Relaxed point defects in CaPdMg (Pnma)

Each is one defect in a periodic cell, named by the atoms that it adds and removes. Nearby atoms may have rearranged, and its site needn't be the most stable one. Unless it was free, the lattice is the bulk crystal's, which may come from another functional.

One interstitial H atom (Ca8HMg8Pd8), relaxed in r2SCAN with the lattice free:
25
Lattice="7.2804 4.3774 0.0144 -14.5609 0 -0.0289 -7.2639 -8.7548 8.4312" pbc="T T T"
Mg -4.693 3.31 0.418
Mg 2.625 3.31 0.476
Pd 5.327 3.31 1.022
Pd -9.333 -1.068 1.077
Ca -7.075 1.097 1.432
Ca 0.205 1.145 1.446
H -11.124 -1.068 2.302
Ca -3.396 1.04 2.712
Ca 3.884 1.202 2.726
Pd -12.771 -1.068 3.069
Pd -5.621 -1.068 3.133
Mg -8.289 -1.068 3.68
Mg -0.947 -1.068 3.672
Mg -6.258 -3.275 4.69
Mg -13.538 -3.238 4.676
Pd -8.949 -3.262 5.237
Pd -1.668 -3.251 5.251
Ca -18.41 -5.445 5.624
Ca -11.139 -5.445 5.654
Ca -14.762 -5.445 6.889
Ca -7.505 -5.445 6.929
Pd -19.862 -7.622 7.317
Pd -5.301 -3.268 7.345
Mg -17.18 -7.633 7.861
Mg -9.899 -7.635 7.876
